Relaxed point defects in Bi2Pt2O7 (Fd-3m)

Each is one defect in a periodic cell, named by the atoms that it adds and removes. Nearby atoms may have rearranged, and its site needn't be the most stable one. Unless it was free, the lattice is the bulk crystal's, which may come from another functional.

O in place of one Bi atom (Bi15O57Pt16, charge -1, atomic moments summing to 1.7 μB), loosely relaxed in r2SCAN:
88
Lattice="0 10.4234 0 -10.4234 0 0 0 0 10.4234" pbc="T T T"
Pt -5.205 0.026 0.026
Pt -2.613 2.644 0.002
Pt -10.397 5.218 0.026
Bi -5.241 5.181 0.047
Pt -7.779 7.81 0.002
Bi -2.521 7.902 0.059
O -9.744 0.68 0.67
O -1.283 3.914 0.875
O -6.509 9.14 0.875
O -6.066 1.322 1.321
O -3.905 3.509 1.32
O -9.101 4.356 1.321
O -6.914 6.518 1.32
O -3.972 6.452 1.339
O -0.835 6.501 1.338
O -3.922 9.588 1.338
O -1.845 1.451 1.45
O -8.971 8.578 1.45
O -6.475 3.948 1.764
O -1.368 9.056 1.815
Bi -0.083 2.46 2.454
Bi -7.964 10.341 2.454
Pt -2.612 0.003 2.644
Pt -5.209 2.627 2.626
Pt -7.796 5.214 2.626
Bi -2.595 5.214 2.615
Pt -10.42 7.811 2.644
Bi -5.209 7.828 2.615
O -3.906 1.319 3.501
O -9.104 6.517 3.501
O -1.17 3.73 3.724
O -6.693 9.253 3.724
O -1.282 0.873 3.913
O -6.479 1.757 3.944
O -8.666 3.944 3.944
O -4.33 3.928 3.929
O -6.495 6.093 3.929
O -1.308 6.957 3.928
O -9.55 9.142 3.913
O -3.466 9.115 3.928
O -9.099 1.323 4.349
O -3.89 6.533 4.379
Pt -10.396 0.028 5.215
Bi -5.24 0.046 5.181
Pt -7.795 2.628 5.212
Bi -2.593 2.62 5.21
Bi -10.376 5.183 5.181
Pt -5.19 5.233 5.231
Bi -7.803 7.83 5.21
Pt -2.585 7.838 5.249
O -6.493 3.93 6.098
O -1.272 9.151 6.094
O -3.972 1.352 6.442
O -9.071 6.452 6.441
O -6.914 1.321 6.515
O -0.834 1.339 6.498
O -9.102 3.509 6.515
O -3.889 4.387 6.53
O -6.036 6.534 6.53
O -1.71 6.539 6.536
O -3.884 8.713 6.536
O -9.084 9.589 6.498
O -1.307 3.929 6.961
O -6.494 9.116 6.961
Pt -7.779 0.003 7.809
Pt -10.419 2.644 7.809
Bi -5.207 2.618 7.826
Bi -7.805 5.216 7.826
Pt -2.585 5.25 7.835
Pt -5.173 7.838 7.835
Bi -2.518 0.065 7.9
Bi -10.359 7.905 7.899
O -8.974 1.449 8.574
O -3.884 6.539 8.705
O -1.41 9.013 9.01
O -6.51 0.871 9.141
O -1.367 1.807 9.055
O -9.552 3.913 9.141
O -3.467 3.927 9.112
O -6.496 6.957 9.112
O -8.615 9.056 9.055
O -6.695 3.728 9.25
O -1.274 6.09 9.151
O -4.333 9.149 9.151
O -3.922 1.339 9.582
O -9.084 6.5 9.583
Bi -7.966 2.457 10.334
O -0.04 10.377 10.401

O in place of one Bi atom (Bi15O57Pt16, charge -3), loosely relaxed in r2SCAN:
88
Lattice="0 10.4234 0 -10.4234 0 0 0 0 10.4234" pbc="T T T"
Pt -5.211 0.022 0.024
Pt -2.628 2.646 0.013
Pt -10.41 5.221 0.02
Bi -5.245 5.184 0.038
Pt -7.786 7.804 0.011
O -1.078 9.382 0.611
O -1.321 3.948 0.857
O -6.486 9.111 0.858
O -9.261 1.174 1.19
O -6.087 1.311 1.313
O -3.933 3.507 1.311
O -9.122 4.347 1.312
O -6.926 6.502 1.313
O -3.947 6.485 1.304
O -0.817 6.502 1.352
O -3.936 9.614 1.361
O -1.87 1.485 1.48
O -8.96 8.574 1.462
O -6.506 3.927 1.747
O -1.394 9.04 2
Bi -0.068 2.475 2.465
Bi -7.959 10.366 2.463
Pt -5.236 2.629 2.613
Pt -7.804 5.197 2.612
Bi -2.569 5.26 2.585
Bi -5.176 7.863 2.584
Pt -2.654 0.065 2.679
Pt -10.366 7.78 2.67
O -3.944 1.348 3.499
O -9.084 6.492 3.496
O -6.507 1.763 3.928
O -8.669 3.925 3.927
O -4.36 3.929 3.914
O -1.293 3.898 3.868
O -6.504 6.072 3.915
O -1.294 6.953 3.944
O -6.537 9.141 3.865
O -3.482 9.136 3.948
O -1.321 0.887 3.96
O -9.545 9.113 3.955
O -9.116 1.317 4.347
O -3.894 6.535 4.372
Pt -10.413 0.018 5.219
Bi -5.251 0.016 5.218
Pt -7.814 2.62 5.206
Bi -2.623 2.657 5.197
Bi -10.415 5.181 5.219
Pt -5.198 5.233 5.218
Bi -7.776 7.81 5.197
Pt -2.592 7.839 5.246
O -6.506 3.927 6.076
O -1.281 9.151 6.073
O -6.951 1.326 6.522
O -0.839 1.328 6.511
O -3.946 1.351 6.458
O -9.108 3.48 6.522
O -3.897 4.385 6.517
O -9.076 6.483 6.457
O -6.045 6.535 6.518
O -1.714 6.517 6.504
O -3.912 8.716 6.507
O -9.102 9.593 6.509
O -1.306 3.923 6.965
O -6.509 9.126 6.965
Pt -7.807 0.008 7.819
Bi -5.222 2.621 7.836
Pt -0.004 2.626 7.821
Bi -7.807 5.21 7.833
Pt -2.591 5.245 7.814
Pt -5.187 7.842 7.815
Bi -2.502 0.15 7.89
Bi -10.279 7.925 7.889
O -9.064 1.368 8.621
O -3.906 6.526 8.658
O -1.507 8.921 8.737
O -6.505 0.852 9.119
O -1.356 1.803 9.092
O -9.579 3.926 9.12
O -6.571 3.859 9.135
O -3.468 3.926 9.097
O -1.272 6.085 9.126
O -6.505 6.962 9.098
O -8.625 9.074 9.088
O -4.347 9.158 9.13
O -3.948 1.36 9.598
O -9.073 6.486 9.596
Bi -8 2.434 10.345
Bi -2.541 7.893 10.304

O in place of one Bi atom (Bi15O57Pt16, charge -2, atomic moments summing to 0.9 μB), loosely relaxed in r2SCAN:
88
Lattice="0 10.4234 0 -10.4234 0 0 0 0 10.4234" pbc="T T T"
Pt -5.203 0.025 0.016
Pt -10.4 5.221 0.017
Bi -5.252 5.172 0.034
Bi -2.501 7.922 0.069
O -0.009 10.364 0.13
O -9.634 0.768 0.839
O -1.295 3.926 0.86
O -6.497 9.13 0.859
O -6.059 1.326 1.307
O -3.911 3.511 1.316
O -9.102 4.364 1.31
O -6.912 6.51 1.313
O -3.965 6.451 1.303
O -0.831 6.5 1.334
O -3.925 9.594 1.333
O -1.873 1.478 1.469
O -8.922 8.534 1.494
O -6.474 3.951 1.764
O -1.379 9.046 1.83
Bi -0.102 2.449 2.435
Bi -7.97 10.317 2.441
Pt -2.62 0.005 2.643
Pt -5.212 2.629 2.623
Pt -7.797 5.213 2.623
Bi -2.598 5.211 2.601
Pt -10.421 7.805 2.645
Bi -5.21 7.825 2.602
O -3.911 1.322 3.498
O -9.106 6.511 3.501
O -1.219 3.761 3.75
O -6.647 9.194 3.766
O -1.293 0.864 3.917
O -6.476 1.763 3.943
O -8.663 3.949 3.943
O -4.334 3.93 3.924
O -6.496 6.091 3.923
O -1.315 6.955 3.924
O -9.562 9.132 3.919
O -3.472 9.114 3.924
O -9.106 1.323 4.355
O -3.894 6.535 4.37
Pt -10.401 0.024 5.214
Bi -5.238 0.032 5.181
Pt -7.794 2.631 5.205
Bi -2.599 2.614 5.208
Bi -10.39 5.182 5.176
Pt -5.19 5.236 5.225
Bi -7.809 7.823 5.209
Pt -2.59 7.837 5.245
O -6.492 3.933 6.089
O -1.276 9.149 6.09
O -6.92 1.33 6.514
O -3.965 1.339 6.468
O -0.836 1.343 6.49
O -9.095 3.504 6.514
O -3.887 4.39 6.52
O -9.09 6.449 6.464
O -6.036 6.54 6.518
O -1.714 6.538 6.525
O -3.889 8.714 6.524
O -9.082 9.59 6.49
O -1.303 3.937 6.95
O -6.488 9.122 6.949
Pt -7.779 0.001 7.799
Bi -5.217 2.609 7.826
Pt 0 2.646 7.799
Bi -7.816 5.206 7.826
Pt -2.588 5.256 7.826
Pt -5.169 7.838 7.825
Bi -2.494 0.088 7.922
Bi -10.338 7.925 7.918
O -9.005 1.419 8.575
O -3.884 6.542 8.694
O -1.397 1.839 9.022
O -8.589 9.032 9.026
O -1.377 9.043 9.035
O -6.508 0.864 9.126
O -9.561 3.917 9.127
O -3.471 3.934 9.104
O -1.276 6.095 9.143
O -6.493 6.955 9.101
O -4.329 9.149 9.143
O -6.701 3.723 9.227
O -3.93 1.347 9.578
O -9.078 6.494 9.579
Bi -7.998 2.427 10.322
Pt -2.621 2.652 10.418
Pt -7.771 7.804 10.417

O in place of one Bi atom (Bi15O57Pt16, charge -4, atomic moments summing to 0.9 μB), loosely relaxed in r2SCAN:
88
Lattice="0 10.4234 0 -10.4234 0 0 0 0 10.4234" pbc="T T T"
Pt -5.215 0.021 0.019
Pt -2.629 2.65 0.009
Pt -10.412 5.218 0.02
Bi -5.249 5.183 0.046
Pt -7.782 7.803 0.01
O -1.053 9.38 0.588
O -1.321 3.946 0.856
O -6.486 9.111 0.856
O -9.269 1.164 1.184
O -6.091 1.311 1.315
O -3.935 3.507 1.31
O -9.121 4.342 1.315
O -6.925 6.498 1.311
O -3.95 6.483 1.306
O -0.82 6.486 1.359
O -3.948 9.612 1.359
O -1.88 1.497 1.482
O -8.938 8.554 1.48
O -6.509 3.924 1.71
O -1.327 9.107 1.998
Bi -0.077 2.462 2.466
Bi -7.97 10.356 2.467
Pt -5.246 2.636 2.618
Pt -7.797 5.186 2.618
Bi -2.566 5.263 2.584
Bi -5.171 7.866 2.583
Pt -2.663 0.072 2.671
Pt -10.361 7.771 2.671
O -3.975 1.376 3.539
O -9.057 6.459 3.539
O -6.522 1.768 3.923
O -8.665 3.911 3.923
O -4.369 3.941 3.906
O -1.299 3.893 3.862
O -6.492 6.064 3.907
O -1.3 6.951 3.944
O -6.54 9.134 3.862
O -3.482 9.132 3.944
O -1.317 0.896 3.965
O -9.536 9.116 3.965
O -9.109 1.323 4.344
O -3.898 6.534 4.371
Pt -10.406 0.026 5.223
Bi -5.245 0.02 5.204
Pt -7.814 2.619 5.207
Bi -2.63 2.64 5.179
Bi -10.413 5.186 5.203
Pt -5.198 5.234 5.219
Bi -7.793 7.803 5.178
Pt -2.596 7.837 5.249
O -6.506 3.927 6.079
O -1.281 9.152 6.067
O -6.949 1.326 6.521
O -3.948 1.339 6.473
O -0.844 1.331 6.514
O -9.107 3.483 6.521
O -3.896 4.386 6.515
O -9.093 6.484 6.472
O -6.047 6.536 6.515
O -1.709 6.518 6.508
O -3.914 8.724 6.507
O -9.101 9.588 6.513
O -1.304 3.924 6.966
O -6.508 9.129 6.967
Pt -7.806 0.009 7.819
Bi -5.223 2.62 7.836
Pt 0 2.627 7.819
Bi -7.811 5.21 7.835
Pt -2.589 5.247 7.814
Pt -5.185 7.843 7.814
Bi -2.501 0.151 7.889
Bi -10.282 7.931 7.89
O -9.068 1.364 8.621
O -3.903 6.529 8.657
O -1.537 8.895 8.718
O -6.509 0.864 9.113
O -1.352 1.808 9.095
O -9.568 3.924 9.114
O -6.573 3.859 9.134
O -3.472 3.929 9.093
O -1.271 6.085 9.129
O -6.503 6.961 9.094
O -8.624 9.08 9.094
O -4.348 9.161 9.129
O -3.948 1.36 9.597
O -9.072 6.485 9.597
Bi -2.529 7.903 10.33
Bi -7.996 2.437 10.353

O in place of one Pt atom (Bi16O57Pt15, charge -2), loosely relaxed in r2SCAN:
88
Lattice="0 10.4234 0 -10.4234 0 0 0 0 10.4234" pbc="T T T"
Pt -2.603 2.577 0.001
Pt -0.005 5.223 0.015
Pt -7.849 7.822 0.005
Bi -2.605 7.808 0.02
Pt -5.199 10.421 0.014
O -1.349 3.922 0.871
O -6.499 9.073 0.873
O -9.121 1.292 1.241
O -3.966 6.445 1.23
O -6.127 1.275 1.301
O -1.742 1.28 1.3
O -3.915 3.417 1.274
O -9.149 4.298 1.302
O -7.008 6.51 1.276
O -0.866 6.521 1.311
O -9.146 8.685 1.3
O -3.904 9.557 1.311
O -1.299 9.125 1.747
O -6.503 3.921 1.763
Bi -2.731 5.026 2.524
Bi -5.394 7.694 2.514
Bi -7.842 0.027 2.641
Bi -10.397 2.58 2.629
Pt -5.202 2.57 2.596
Pt -7.854 5.223 2.596
Pt -0.019 7.826 2.612
Pt -2.6 10.405 2.61
O -3.937 1.239 3.45
O -9.186 6.486 3.451
O -4.225 3.804 3.813
O -1.337 3.881 3.818
O -6.617 6.199 3.813
O -6.524 9.083 3.815
O -1.292 0.845 3.899
O -6.506 1.743 3.93
O -8.685 3.92 3.928
O -9.582 9.135 3.899
O -1.291 6.99 3.956
O -3.435 9.127 3.954
O -9.125 1.296 4.321
O -3.877 6.522 4.574
Bi -2.737 2.68 5.142
Bi -7.728 7.678 5.148
Pt -10.418 0.009 5.228
Pt -7.835 2.595 5.24
Bi -0.079 5.233 5.173
Bi -5.182 10.334 5.176
Pt -2.565 7.856 5.261
O -4.506 5.908 5.561
O -6.591 3.851 6.149
O -1.283 9.152 6.113
O -3.945 1.243 6.42
O -9.174 6.471 6.412
O -6.973 1.291 6.518
O -0.845 1.298 6.545
O -9.145 3.453 6.511
O -1.726 6.516 6.55
O -3.915 8.693 6.543
O -3.782 4.26 6.582
O -6.203 6.641 6.608
O -9.135 9.584 6.553
O -1.23 3.953 7.003
O -6.472 9.2 7.004
Bi -5.275 2.688 7.607
Bi -7.742 5.162 7.624
Pt -7.819 0.013 7.839
Bi -2.617 0.039 7.82
Pt -10.415 2.606 7.837
Bi -10.381 7.813 7.811
Pt -2.57 5.178 7.854
Pt -5.253 7.856 7.86
O -9.125 1.3 8.701
O -3.943 6.482 8.675
O -6.529 3.883 9.01
O -6.51 0.862 9.132
O -1.293 1.736 9.135
O -9.569 3.908 9.139
O -8.686 9.134 9.137
O -1.325 9.087 9.076
O -3.439 3.931 9.179
O -1.311 6.11 9.16
O -6.489 6.988 9.192
O -4.308 9.12 9.154
O -3.888 1.274 9.57
O -9.154 6.541 9.571
Bi -5.21 5.206 10.294
Bi -7.805 2.618 10.404
Bi -0.01 10.41 10.41

O in place of one Pt atom (Bi16O57Pt15, charge -4), loosely relaxed in r2SCAN:
88
Lattice="0 10.4234 0 -10.4234 0 0 0 0 10.4234" pbc="T T T"
Bi -10.402 0.041 0.008
Pt -2.613 2.592 0.014
Pt -0.014 5.205 0.006
Pt -7.819 7.801 0.008
Pt -5.214 10.397 0.013
Bi -5.214 5.217 0.054
Bi -2.512 7.75 0.052
O -1.32 3.896 0.864
O -6.502 9.078 0.876
O -7.008 6.438 1.232
O -6.161 1.254 1.276
O -1.749 1.274 1.294
O -9.116 1.4 1.343
O -3.979 3.389 1.269
O -9.195 4.254 1.277
O -0.856 6.535 1.297
O -3.891 6.587 1.278
O -9.134 8.67 1.285
O -3.92 9.532 1.347
O -6.595 3.798 1.716
O -1.262 9.143 1.751
Pt -7.905 5.192 2.536
Pt -5.209 2.489 2.59
Bi -0.086 2.705 2.569
Pt 0.001 7.819 2.603
Pt -2.592 10.396 2.609
Bi -5.121 7.831 2.704
Bi -7.876 10.416 2.654
Bi -3.114 5.188 3.011
O -4.035 1.091 3.401
O -9.176 6.478 3.421
O -5.507 5.219 3.711
O -6.659 6.108 3.749
O -1.318 0.831 3.94
O -6.531 1.691 3.931
O -8.729 3.895 3.901
O -1.345 4.067 3.918
O -9.565 9.118 3.911
O -6.476 9.175 3.919
O -4.141 3.475 3.953
O -1.265 7.005 3.96
O -3.416 9.154 3.951
O -9.129 1.278 4.295
O -3.865 6.729 4.45
Bi -10.415 5.314 5.136
Bi -5.189 0.068 5.193
Pt -7.857 2.577 5.235
Pt -10.398 10.419 5.228
Bi -2.54 2.693 5.326
Pt -2.543 7.889 5.257
Bi -7.621 7.811 5.378
O -6.624 3.847 6.148
O -1.216 9.152 6.187
O -6.975 1.262 6.488
O -3.888 1.337 6.491
O -9.167 3.443 6.486
O -1.714 6.537 6.549
O -9.1 6.593 6.484
O -9.051 9.561 6.503
O -0.804 1.273 6.574
O -3.752 4.27 6.568
O -6.159 6.595 6.63
O -3.88 8.706 6.572
O -1.22 3.953 7.021
O -6.487 9.142 7.022
Bi -5.184 2.845 7.597
Bi -7.698 5.2 7.669
Pt -7.801 0.004 7.841
Pt -10.397 2.605 7.845
Bi -10.402 7.828 7.836
Bi -2.651 0.006 7.877
Pt -2.564 5.193 7.859
Pt -5.21 7.823 7.875
O -9.124 1.276 8.686
O -3.911 6.485 8.702
O -6.51 0.842 9.144
O -9.565 3.908 9.135
O -6.461 3.983 9.115
O -8.662 9.135 9.143
O -1.262 9.183 9.137
O -1.272 1.751 9.161
O -3.441 3.929 9.169
O -1.286 6.129 9.153
O -6.472 6.957 9.188
O -4.284 9.119 9.164
O -3.891 1.269 9.58
O -9.132 6.52 9.573
Bi -7.757 2.606 10.417

O in place of one Pt atom (Bi16O57Pt15, charge -3, atomic moments summing to 0.9 μB), loosely relaxed in r2SCAN:
88
Lattice="0 10.4234 0 -10.4234 0 0 0 0 10.4234" pbc="T T T"
Pt -2.602 2.571 0.004
Pt -0.009 5.216 0.013
Pt -7.853 7.821 0.004
Bi -2.602 7.818 0.026
Pt -5.208 10.416 0.013
O -1.343 3.912 0.869
O -6.512 9.081 0.869
O -9.119 1.301 1.245
O -6.129 1.269 1.304
O -1.736 1.277 1.295
O -3.919 3.41 1.274
O -9.156 4.295 1.304
O -7.014 6.505 1.272
O -3.944 6.477 1.251
O -0.86 6.529 1.302
O -9.148 8.688 1.294
O -3.896 9.564 1.302
O -1.297 9.127 1.744
O -6.513 3.911 1.763
Bi -2.724 5.025 2.527
Bi -5.397 7.702 2.523
Bi -7.853 0.016 2.646
Bi -10.409 2.57 2.641
Pt -5.202 2.566 2.594
Pt -7.859 5.222 2.593
Pt -0.015 7.828 2.608
Pt -2.597 10.41 2.608
O -3.943 1.235 3.445
O -9.19 6.481 3.444
O -4.228 3.807 3.806
O -1.315 3.905 3.829
O -6.617 6.198 3.805
O -6.515 9.107 3.83
O -1.281 0.839 3.89
O -6.51 1.739 3.924
O -8.686 3.916 3.925
O -1.276 6.997 3.948
O -9.585 9.143 3.89
O -3.427 9.148 3.948
O -9.133 1.292 4.315
O -3.836 6.59 4.431
Pt -10.419 0.005 5.226
Pt -7.84 2.585 5.239
Bi -2.75 2.73 5.191
Bi -0.062 5.239 5.173
Bi -7.692 7.672 5.191
Pt -2.551 7.873 5.238
Bi -5.183 10.361 5.175
O -4.49 5.941 5.389
O -1.27 9.154 6.139
O -6.59 3.835 6.152
O -3.938 1.262 6.418
O -9.16 6.481 6.416
O -6.988 1.259 6.494
O -0.847 1.293 6.543
O -9.165 3.436 6.496
O -1.729 6.511 6.537
O -3.914 8.695 6.536
O -9.132 9.577 6.544
O -3.785 4.13 6.661
O -6.292 6.637 6.662
O -1.226 3.954 7.008
O -6.47 9.198 7.008
Bi -5.256 2.696 7.631
Bi -7.729 5.167 7.632
Pt -7.828 0.003 7.836
Bi -2.624 0.027 7.808
Pt -10.422 2.596 7.837
Bi -10.397 7.799 7.804
Pt -2.574 5.165 7.865
Pt -5.258 7.851 7.865
O -9.138 1.286 8.695
O -3.951 6.473 8.677
O -1.295 1.73 9.138
O -6.504 3.917 9.06
O -8.693 9.13 9.138
O -1.32 9.099 9.075
O -6.548 0.84 9.163
O -9.585 3.876 9.163
O -3.437 3.941 9.208
O -1.304 6.124 9.152
O -6.483 6.988 9.208
O -4.3 9.121 9.151
O -3.891 1.271 9.575
O -9.154 6.533 9.574
Bi -5.205 5.218 10.321
Bi -7.802 2.619 10.403
Bi -0.004 10.416 10.403

Bi in place of one O atom (Bi17O55Pt16, charge +1), loosely relaxed in r2SCAN:
88
Lattice="0 10.4234 0 -10.4234 0 0 0 0 10.4234" pbc="T T T"
Pt -0.017 5.268 -0.001
Bi -5.245 5.144 0.057
O -6.371 9.004 0.762
O -1.244 3.892 0.868
O -9.29 1.308 1.301
Bi -6.39 1.3 1.298
O -1.7 1.302 1.301
O -3.795 3.525 1.338
O -9.089 4.412 1.271
O -6.92 6.513 1.299
O -4.035 6.517 1.293
O -0.847 6.512 1.303
O -9.089 8.624 1.328
O -3.792 9.505 1.261
O -1.244 9.134 1.742
O -6.374 4.021 1.842
Bi -5.244 7.88 2.541
Bi -0.098 2.626 2.629
Pt -7.775 5.233 2.63
Pt -0.015 7.76 2.602
Pt -2.55 10.416 2.61
Pt -5.039 2.734 2.733
Bi -2.638 5.283 2.67
Bi -8.316 10.231 2.8
O -3.794 1.341 3.519
O -9.131 6.484 3.473
O -6.693 9.225 3.799
O -1.246 0.861 3.894
O -8.638 3.916 3.915
O -1.358 3.943 3.939
O -6.482 6.091 3.929
O -1.295 6.935 3.915
O -3.428 9.134 3.891
O -6.376 1.837 4.02
O -9.684 9.019 4.007
O -4.108 4.08 4.078
O -9.092 1.276 4.405
O -3.912 6.58 4.365
Bi -5.243 0.059 5.144
Pt -7.776 2.633 5.233
Bi -10.395 5.213 5.207
Pt -2.589 7.825 5.2
Pt -0.017 0 5.267
Bi -2.639 2.677 5.283
Pt -5.154 5.262 5.26
Bi -7.73 7.771 5.255
O -6.482 3.929 6.095
O -1.295 9.11 6.091
O -3.913 8.659 6.445
O -6.921 1.303 6.512
O -4.035 1.306 6.509
O -0.847 1.299 6.516
O -9.131 3.481 6.484
O -9.08 6.518 6.51
O -6.135 6.516 6.512
O -1.738 6.513 6.512
O -9.133 9.552 6.543
O -3.915 4.372 6.58
O -1.299 3.913 6.939
O -6.482 9.098 6.933
Bi -2.635 10.357 7.743
Pt -0.016 2.603 7.76
Pt -2.59 5.2 7.825
Bi -7.73 5.257 7.767
Bi -10.396 7.819 7.815
Pt -5.155 7.769 7.767
Pt -7.775 10.395 7.793
Bi -5.246 2.542 7.881
O -9.087 1.333 8.616
O -3.918 6.444 8.651
O -4.102 8.946 8.946
O -6.368 0.757 9.001
O -9.688 4.01 9.017
O -1.243 1.736 9.135
O -3.428 3.891 9.135
O -1.301 6.087 9.113
O -6.483 6.929 9.097
O -8.637 9.111 9.111
O -1.355 9.092 9.087
O -6.698 3.801 9.222
O -3.792 1.264 9.499
O -9.133 6.544 9.546
Bi -8.321 2.804 10.228
Pt -5.034 10.291 10.29
Pt -2.548 2.611 10.416
Bi -2.635 7.745 10.351
Pt -7.775 7.793 10.393
Bi -0.093 10.399 10.4

Bi in place of one O atom (Bi17O55Pt16, charge +3), loosely relaxed in r2SCAN:
88
Lattice="0 10.4234 0 -10.4234 0 0 0 0 10.4234" pbc="T T T"
Bi -2.679 7.893 0.048
Bi -7.9 2.548 0.056
O -6.561 9.292 0.694
O -1.306 3.937 0.831
O -5.933 1.599 1.003
O -3.828 9.698 1.122
O -1.705 1.356 1.247
O -3.863 3.618 1.225
O -9.141 4.386 1.256
O -3.964 6.445 1.32
O -0.902 6.522 1.271
O -6.989 6.557 1.315
O -9.205 8.646 1.263
O -6.55 4.009 1.681
O -1.317 9.134 1.716
Bi -8.605 0.056 2.548
Pt -2.563 0.056 2.546
Bi 0.001 2.616 2.511
Pt -5.179 2.822 2.516
Bi -2.54 5.204 2.536
Pt -7.886 5.223 2.576
Pt -0.07 7.787 2.588
Bi -5.731 10.417 2.61
Bi -5.314 7.457 2.786
O -3.828 1.479 3.327
O -9.184 6.508 3.461
O -6.563 1.908 3.729
O -1.262 3.71 3.793
O -3.481 9.178 3.848
O -1.317 0.886 3.891
O -8.739 3.904 3.869
O -4.354 3.985 3.9
O -6.582 6.011 3.927
O -1.36 6.962 3.894
O -9.657 9.114 3.911
O -6.572 8.88 4.145
O -9.206 1.339 4.378
O -3.969 6.526 4.355
Bi -2.678 2.557 5.135
Pt -0.069 0.014 5.238
Pt -7.833 2.628 5.163
Pt -5.249 5.204 5.241
Bi -0.079 5.154 5.242
Pt -2.643 7.856 5.168
Bi -7.977 7.761 5.27
Bi -5.309 10.237 5.571
O -6.54 3.897 6.059
O -1.36 9.13 6.063
O -6.989 1.286 6.466
O -0.902 1.331 6.502
O -9.132 3.48 6.486
O -3.924 4.367 6.495
O -6.135 6.494 6.531
O -1.785 6.544 6.483
O -3.968 8.668 6.5
O -9.182 9.564 6.516
O -3.964 1.283 6.583
O -9.297 6.363 6.663
O -1.322 3.935 6.922
O -6.581 9.098 7.016
Pt -7.886 0.026 7.802
Bi -2.538 0.071 7.825
Pt -0.016 2.638 7.782
Bi -5.241 2.67 7.792
Pt -2.628 5.239 7.785
Pt -5.248 7.782 7.822
Bi -7.886 5.171 7.858
Bi -0.09 7.776 7.865
O -9.141 1.347 8.638
O -3.924 6.527 8.657
O -6.551 0.921 9.017
O -4.355 9.125 9.041
O -1.306 1.771 9.087
O -9.578 3.921 9.105
O -3.484 3.941 9.082
O -1.322 6.1 9.089
O -6.541 6.964 9.127
O -8.738 9.159 9.123
O -6.711 3.725 9.302
O -1.263 9.231 9.314
O -3.864 1.377 9.407
O -9.132 6.538 9.546
Pt -5.18 0.086 10.203
Bi -10.414 0.084 10.404
Pt -2.601 2.659 10.366
Bi -5.237 5.232 10.354
Pt -0.016 5.242 10.388
Pt -7.833 7.861 10.397

Bi in place of one O atom (Bi17O55Pt16, charge +5), relaxed in r2SCAN:
88
Lattice="0 10.4234 0 -10.4234 0 0 0 0 10.4234" pbc="T T T"
Pt -2.567 2.599 0.009
Pt -7.824 7.856 0.009
Pt -5.221 0.002 0.078
Bi -7.878 2.54 0.063
Pt -10.422 5.202 0.079
Bi -5.25 5.173 0.085
Bi -2.656 7.767 0.131
Bi -0.079 10.347 0.642
O -1.273 3.874 0.927
O -6.549 9.15 0.927
O -6.042 1.316 1.348
O -3.887 3.473 1.31
O -9.109 4.382 1.349
O -6.95 6.538 1.311
O -1.794 1.274 1.352
O -3.949 6.474 1.428
O -0.898 6.492 1.374
O -9.148 8.63 1.353
O -3.932 9.526 1.375
O -6.516 3.908 1.748
O -1.337 9.087 1.907
Bi -7.775 0.114 2.56
Pt -5.189 2.633 2.623
Bi -10.306 2.654 2.559
Pt -7.791 5.235 2.624
Pt -2.661 0.001 2.686
Bi -2.63 5.175 2.693
Bi -5.248 7.794 2.693
Pt 0.001 7.762 2.686
O -3.913 1.332 3.517
O -9.092 6.511 3.518
O -1.124 3.719 3.838
O -6.704 9.298 3.837
O -1.301 0.898 3.878
O -6.505 1.756 3.897
O -8.668 3.919 3.897
O -4.331 3.936 3.922
O -6.488 6.093 3.923
O -9.526 9.123 3.878
O -1.302 6.939 3.982
O -3.485 9.122 3.982
O -9.054 1.368 4.26
O -3.881 6.542 4.4
Pt -10.358 0.066 5.065
Bi -5.215 0.053 5.176
Bi -2.553 2.571 5.242
Pt -7.771 2.652 5.203
Bi -10.373 5.21 5.178
Pt -5.189 5.235 5.232
Bi -7.85 7.869 5.243
Pt -2.571 7.853 5.262
O -1.225 9.204 6.034
O -6.485 3.939 6.087
O -0.697 1.519 6.352
O -8.907 9.725 6.353
O -6.796 1.38 6.483
O -9.044 3.628 6.482
O -3.899 4.359 6.529
O -6.065 6.523 6.53
O -3.888 1.256 6.631
O -9.166 6.533 6.632
O -1.743 6.533 6.592
O -3.892 8.68 6.592
O -1.295 3.988 6.958
O -6.437 9.127 6.957
Pt -7.603 0.079 7.793
Bi -5.184 2.693 7.839
Pt -10.344 2.822 7.794
Bi -7.73 5.236 7.839
Pt -2.642 5.198 7.85
Pt -5.227 7.781 7.85
Bi -0.014 10.412 7.947
Bi -0.14 7.437 7.989
Bi -2.988 10.279 7.986
O -8.885 1.538 8.554
O -3.937 6.487 8.729
O -1.168 1.828 9.119
O -3.462 3.883 9.144
O -6.541 6.961 9.144
O -8.596 9.253 9.117
O -6.445 0.911 9.183
O -9.511 3.978 9.184
O -1.33 5.999 9.189
O -4.425 9.093 9.189
O -6.673 3.747 9.321
O -3.89 1.272 9.594
O -9.152 6.533 9.595
O -1.156 9.264 9.645
